Relaxed point defects in LaYRu4Si4 (P4/nmm)

Each is one defect in a periodic cell, named by the atoms that it adds and removes. Nearby atoms may have rearranged, and its site needn't be the most stable one. Unless it was free, the lattice is the bulk crystal's, which may come from another functional.

One La vacancy (La9Ru40Si40Y10), relaxed in r2SCAN:
99
Lattice="-4.1987 -8.3973 0 -8.3973 4.1987 0 -4.1987 -16.7946 -19.5374" pbc="T T T"
Ru -9.425 -24.144 -19.523
Ru -7.349 -22.065 -19.522
Ru -11.547 -22.043 -19.513
Ru -13.667 -19.942 -19.523
Ru -9.454 -19.949 -19.52
Ru -7.342 -17.852 -19.517
Ru -11.552 -17.836 -19.517
Ru -13.645 -15.746 -19.518
Ru -9.439 -15.74 -19.521
Ru -11.546 -13.626 -19.523
Si -9.44 -22.053 -18.418
Si -13.656 -17.852 -18.418
Si -9.448 -17.844 -18.441
Si -5.238 -17.838 -18.419
Si -9.456 -13.636 -18.419
La -7.345 -19.96 -17.019
La -11.562 -19.944 -17.02
La -11.547 -15.728 -17.019
La -7.331 -15.744 -17.019
Si -13.654 -17.851 -15.63
Si -9.445 -17.844 -15.602
Si -5.238 -13.656 -15.628
Si -13.634 -13.637 -15.63
Si -9.454 -13.635 -15.629
Ru -7.34 -17.852 -14.524
Ru -11.551 -17.836 -14.524
Ru -13.645 -15.744 -14.526
Ru -9.439 -15.738 -14.521
Ru -5.228 -15.746 -14.521
Ru -11.545 -13.625 -14.525
Ru -7.347 -13.646 -14.529
Ru -5.256 -11.552 -14.521
Ru -9.466 -11.544 -14.522
Ru -11.545 -9.466 -14.524
Si -11.544 -15.724 -13.434
Si -7.327 -15.748 -13.434
Si -3.151 -11.566 -13.433
Si -11.546 -11.545 -13.42
Si -7.368 -11.544 -13.435
Y -13.644 -13.647 -12.151
Y -9.445 -13.644 -12.151
Y -5.25 -13.646 -12.151
Y -9.448 -9.443 -12.151
Y -5.247 -9.447 -12.157
Si -7.345 -15.746 -10.883
Si -11.545 -11.547 -10.874
Si -7.349 -11.546 -10.884
Si -11.546 -7.35 -10.884
Si -7.347 -7.345 -10.884
Ru -11.547 -13.646 -9.774
Ru -7.348 -13.646 -9.775
Ru -13.646 -11.546 -9.778
Ru -9.446 -11.546 -9.778
Ru -5.249 -11.546 -9.78
Ru -11.547 -9.447 -9.775
Ru -7.349 -9.446 -9.779
Ru -3.149 -9.449 -9.777
Ru -9.447 -7.347 -9.777
Ru -5.247 -7.347 -9.781
Si -9.447 -13.645 -8.674
Si -5.249 -13.646 -8.673
Si -9.447 -9.446 -8.674
Si -5.25 -9.446 -8.679
Si -9.448 -5.249 -8.673
Y -7.346 -11.551 -7.407
Y -11.548 -11.548 -7.407
Y -11.547 -7.347 -7.406
Y -7.349 -7.345 -7.405
Y -3.149 -7.345 -7.401
Si -13.647 -9.447 -6.125
Si -9.446 -9.447 -6.122
Si -5.248 -9.447 -6.126
Si -9.448 -5.247 -6.124
Si -5.248 -5.25 -6.125
Ru -5.249 -11.546 -5.027
Ru -11.547 -9.446 -5.028
Ru -7.347 -9.448 -5.027
Ru -9.448 -7.348 -5.024
Ru -5.25 -7.348 -5.024
Ru -11.547 -5.249 -5.026
Ru -7.348 -5.249 -5.029
Ru -3.15 -5.248 -5.026
Ru -9.448 -3.149 -5.023
Ru -5.249 -3.149 -5.024
Si -11.548 -7.346 -3.927
Si -7.348 -7.348 -3.927
Si -3.151 -7.348 -3.93
Si -3.15 -3.15 -3.927
Si -7.35 -3.149 -3.928
La -5.251 -9.451 -2.5
La -9.445 -5.251 -2.501
La -5.251 -5.246 -2.5
La -5.25 -1.051 -2.496
La -9.444 -1.047 -2.5
Si -7.328 -7.349 -1.062
Si -3.151 -3.167 -1.062
Si -11.546 -3.15 -1.084
Si -7.366 -3.146 -1.062
Si -7.345 1.068 -1.065

One Y vacancy (La10Ru40Si40Y9), relaxed in r2SCAN:
99
Lattice="-4.1987 -8.3973 0 -8.3973 4.1987 0 -4.1987 -16.7946 -19.5374" pbc="T T T"
Si -13.644 -17.845 -18.451
Si -9.448 -17.845 -18.453
Si -9.446 -13.645 -18.45
Si -9.448 -22.041 -18.45
Si -5.25 -17.844 -18.449
La -11.545 -19.945 -17.023
La -7.345 -19.944 -17.018
La -11.547 -15.746 -17.018
La -7.35 -15.743 -17.017
La -11.544 -11.544 -17.015
Si -13.644 -17.844 -15.598
Si -9.445 -17.844 -15.595
Si -13.644 -13.645 -15.596
Si -9.445 -13.645 -15.597
Si -5.248 -13.646 -15.598
Ru -11.545 -17.844 -14.501
Ru -7.346 -17.845 -14.5
Ru -13.645 -15.745 -14.501
Ru -9.446 -15.745 -14.498
Ru -5.25 -15.745 -14.498
Ru -11.545 -13.646 -14.5
Ru -7.347 -13.646 -14.501
Ru -9.446 -11.546 -14.498
Ru -5.248 -11.546 -14.499
Ru -11.545 -9.445 -14.502
Si -11.546 -15.744 -13.399
Si -7.347 -15.746 -13.398
Si -11.547 -11.545 -13.406
Si -7.348 -11.546 -13.4
Si -3.149 -11.548 -13.4
Y -13.644 -13.648 -12.121
Y -9.445 -13.644 -12.12
Y -5.25 -13.647 -12.12
Y -9.447 -9.446 -12.121
Y -5.248 -9.447 -12.119
Si -7.328 -15.747 -10.851
Si -11.546 -11.547 -10.859
Si -7.365 -11.544 -10.851
Si -11.548 -7.366 -10.853
Si -7.345 -7.329 -10.852
Ru -11.546 -13.631 -9.761
Ru -7.348 -13.646 -9.754
Ru -13.63 -11.549 -9.76
Ru -9.462 -11.544 -9.762
Ru -5.255 -11.549 -9.761
Ru -11.548 -9.462 -9.761
Ru -3.148 -9.456 -9.759
Ru -7.35 -9.439 -9.758
Ru -9.448 -7.348 -9.757
Ru -5.241 -7.346 -9.761
Si -5.245 -13.651 -8.659
Si -9.451 -13.64 -8.661
Si -9.453 -9.45 -8.658
Si -5.249 -9.447 -8.669
Si -9.443 -5.246 -8.659
Y -7.356 -11.54 -7.403
Y -11.552 -7.358 -7.402
Y -3.141 -7.354 -7.402
Y -7.344 -7.338 -7.402
Si -13.641 -9.452 -6.136
Si -9.452 -9.449 -6.135
Si -5.249 -9.447 -6.131
Si -9.442 -5.245 -6.136
Si -5.252 -5.242 -6.137
Ru -5.257 -11.548 -5.041
Ru -11.548 -9.463 -5.035
Ru -7.349 -9.44 -5.043
Ru -9.448 -7.347 -5.041
Ru -5.243 -7.346 -5.042
Ru -11.546 -5.256 -5.044
Ru -7.347 -5.231 -5.036
Ru -3.149 -5.248 -5.047
Ru -9.43 -3.151 -5.035
Ru -5.266 -3.147 -5.035
Si -11.551 -7.364 -3.953
Si -7.346 -7.331 -3.955
Si -3.134 -7.35 -3.958
Si -3.167 -3.147 -3.956
Si -7.349 -3.149 -3.939
La -5.248 -9.446 -2.535
La -9.452 -5.25 -2.533
La -5.247 -5.252 -2.534
La -9.45 -1.048 -2.532
La -5.246 -1.047 -2.533
Si -7.347 -7.346 -1.1
Si -11.546 -3.149 -1.096
Si -7.347 -3.15 -1.1
Si -3.148 -3.148 -1.101
Si -7.348 1.049 -1.1
Ru -5.248 -7.348 -0.004
Ru -7.348 -5.25 -0.006
Ru -3.15 -5.247 -0.003
Ru -9.446 -3.148 -0.009
Ru -5.247 -3.149 -0.01
Ru -7.347 -1.049 -0.008
Ru -3.149 -1.049 -0.005
Ru -9.447 1.05 -0.006
Ru -5.248 1.05 -0.005
Ru -7.348 3.148 -0.003

One Ru vacancy (La10Ru39Si40Y10), relaxed in r2SCAN:
99
Lattice="-4.1987 -8.3973 0 -8.3973 4.1987 0 -4.1987 -16.7946 -19.5374" pbc="T T T"
Ru -9.447 -24.141 -19.529
Ru -11.545 -22.036 -19.528
Ru -7.349 -22.05 -19.528
Ru -9.446 -19.945 -19.528
Ru -11.544 -17.847 -19.526
Ru -7.348 -17.845 -19.529
Ru -13.645 -15.746 -19.528
Ru -9.447 -15.744 -19.528
Ru -11.549 -13.643 -19.526
Si -13.645 -17.859 -18.46
Si -9.448 -13.63 -18.46
Si -9.447 -22.043 -18.426
Si -9.446 -17.849 -18.43
Si -5.25 -17.84 -18.431
La -7.338 -19.95 -17.022
La -11.572 -19.941 -16.985
La -11.546 -15.746 -17.009
La -7.357 -15.739 -17.02
La -11.52 -11.548 -16.984
Si -9.435 -17.834 -15.626
Si -13.657 -13.656 -15.626
Si -5.248 -13.646 -15.644
Si -13.645 -17.911 -15.47
Si -9.445 -13.58 -15.47
Ru -11.527 -17.831 -14.495
Ru -7.348 -17.844 -14.514
Ru -13.653 -15.759 -14.498
Ru -9.439 -15.731 -14.498
Ru -5.227 -15.749 -14.517
Ru -11.565 -13.659 -14.498
Ru -7.324 -13.657 -14.499
Ru -5.271 -11.542 -14.517
Ru -11.568 -9.435 -14.499
Si -11.495 -11.546 -13.478
Si -7.4 -11.547 -13.476
Si -7.328 -15.762 -13.402
Si -11.547 -15.744 -13.383
Si -3.168 -11.53 -13.402
Y -9.448 -13.642 -12.156
Y -9.447 -9.45 -12.158
Y -13.653 -13.641 -12.125
Y -5.248 -13.645 -12.129
Y -5.241 -9.451 -12.122
Si -7.345 -15.748 -10.868
Si -11.53 -11.548 -10.904
Si -7.362 -11.547 -10.904
Si -11.548 -7.345 -10.869
Si -7.347 -7.348 -10.864
Ru -11.542 -13.641 -9.777
Ru -7.35 -13.643 -9.782
Ru -13.633 -11.546 -9.786
Ru -9.446 -11.546 -9.786
Ru -5.261 -11.546 -9.786
Ru -11.544 -9.45 -9.784
Ru -7.353 -9.452 -9.777
Ru -3.149 -9.447 -9.764
Ru -9.448 -7.347 -9.769
Ru -5.247 -7.348 -9.769
Si -9.445 -13.641 -8.674
Si -5.248 -13.645 -8.685
Si -9.45 -9.451 -8.675
Si -5.254 -9.45 -8.674
Si -9.442 -5.244 -8.674
Y -11.541 -11.544 -7.409
Y -7.352 -11.548 -7.409
Y -11.552 -7.348 -7.411
Y -7.348 -7.348 -7.404
Y -3.143 -7.348 -7.41
Si -13.645 -9.447 -6.132
Si -9.447 -9.448 -6.13
Si -5.249 -9.448 -6.131
Si -9.445 -5.248 -6.129
Si -5.247 -5.246 -6.129
Ru -5.25 -11.547 -5.032
Ru -11.546 -9.447 -5.035
Ru -7.348 -9.448 -5.033
Ru -9.447 -7.348 -5.033
Ru -5.249 -7.349 -5.033
Ru -11.546 -5.248 -5.033
Ru -7.346 -5.248 -5.032
Ru -3.148 -5.249 -5.033
Ru -9.447 -3.148 -5.033
Ru -5.248 -3.148 -5.029
Si -11.547 -7.348 -3.937
Si -7.348 -7.348 -3.936
Si -3.15 -7.348 -3.935
Si -7.348 -3.147 -3.933
Si -3.15 -3.149 -3.934
La -5.251 -9.449 -2.516
La -9.448 -5.249 -2.517
La -5.249 -5.249 -2.522
La -9.446 -1.049 -2.515
La -5.246 -1.048 -2.514
Si -7.346 -7.345 -1.082
Si -11.556 -3.151 -1.097
Si -3.15 -3.152 -1.083
Si -7.338 -3.148 -1.096
Si -7.347 1.05 -1.081
Ru -9.447 -3.148 -0.025

One Si vacancy (La10Ru40Si39Y10), relaxed in r2SCAN:
99
Lattice="-4.1987 -8.3973 0 -8.3973 4.1987 0 -4.1987 -16.7946 -19.5374" pbc="T T T"
Si -9.454 -22.036 -18.487
Si -13.638 -17.852 -18.488
Si -9.447 -17.845 -18.471
Si -9.453 -13.648 -18.468
Si -5.248 -17.846 -18.427
La -7.375 -19.948 -17.063
La -11.546 -15.777 -17.06
La -7.347 -15.712 -17.062
La -11.518 -11.542 -17.061
La -11.547 -19.944 -17.032
Si -13.643 -17.844 -15.607
Si -9.443 -17.845 -15.615
Si -13.644 -13.646 -15.631
Si -9.449 -13.644 -15.611
Si -5.248 -13.647 -15.607
Ru -11.542 -17.846 -14.517
Ru -7.345 -17.847 -14.526
Ru -13.644 -15.743 -14.52
Ru -9.446 -15.746 -14.523
Ru -5.25 -15.748 -14.522
Ru -11.549 -13.643 -14.524
Ru -7.349 -13.644 -14.515
Ru -9.447 -11.546 -14.512
Ru -5.25 -11.547 -14.515
Ru -11.545 -9.448 -14.52
Si -11.545 -15.743 -13.425
Si -7.347 -15.75 -13.424
Si -11.55 -11.549 -13.421
Si -7.348 -11.545 -13.414
Si -3.148 -11.545 -13.422
Y -13.646 -13.645 -12.143
Y -9.451 -13.649 -12.143
Y -5.245 -13.649 -12.142
Y -9.448 -9.445 -12.142
Y -5.245 -9.443 -12.141
Si -7.347 -15.748 -10.875
Si -11.546 -11.546 -10.867
Si -7.347 -11.543 -10.875
Si -11.548 -7.348 -10.876
Si -7.344 -7.347 -10.874
Ru -11.547 -13.648 -9.765
Ru -7.348 -13.646 -9.778
Ru -13.647 -11.547 -9.766
Ru -9.445 -11.546 -9.769
Ru -5.248 -11.543 -9.772
Ru -11.547 -9.445 -9.766
Ru -7.345 -9.446 -9.768
Ru -3.151 -9.448 -9.769
Ru -5.246 -7.35 -9.772
Ru -9.447 -7.347 -9.778
Si -9.442 -13.649 -8.669
Si -5.254 -13.64 -8.67
Si -9.444 -9.442 -8.669
Si -5.249 -9.447 -8.659
Si -9.452 -5.254 -8.668
Y -11.546 -11.547 -7.404
Y -7.346 -11.549 -7.394
Y -7.35 -7.35 -7.393
Y -11.546 -7.345 -7.393
Y -3.15 -7.346 -7.393
Si -13.659 -9.438 -6.126
Si -9.438 -9.431 -6.125
Si -5.248 -9.446 -6.103
Si -9.456 -5.261 -6.125
Si -5.234 -5.257 -6.127
Ru -5.247 -11.549 -5.005
Ru -11.548 -9.434 -5.048
Ru -7.351 -9.447 -5.007
Ru -9.448 -7.347 -5.001
Ru -5.25 -7.344 -5.005
Ru -7.345 -5.259 -5.049
Ru -11.544 -5.247 -5.006
Ru -3.148 -5.249 -5.006
Ru -9.46 -3.15 -5.046
Ru -5.237 -3.147 -5.048
Si -7.348 -3.148 -4.05
Si -11.545 -7.346 -3.904
Si -7.35 -7.347 -3.906
Si -3.152 -7.345 -3.906
Si -3.149 -3.152 -3.91
La -5.251 -9.446 -2.514
La -9.41 -5.217 -2.471
La -5.28 -5.212 -2.469
La -9.416 -1.086 -2.468
La -5.28 -1.081 -2.47
Si -7.342 -7.322 -1.084
Si -11.525 -3.158 -1.088
Si -3.17 -3.142 -1.087
Si -7.353 1.025 -1.089
Ru -5.239 -7.353 -0.009
Ru -7.359 -5.194 -0.008
Ru -3.149 -5.249 -0.02
Ru -9.404 -3.162 -0.009
Ru -5.291 -3.14 -0.013
Ru -7.339 -1.105 -0.016
Ru -3.14 -1.038 -0.005
Ru -5.249 1.049 -0.019
Ru -9.456 1.054 -0.011
Ru -7.357 3.137 -0.006
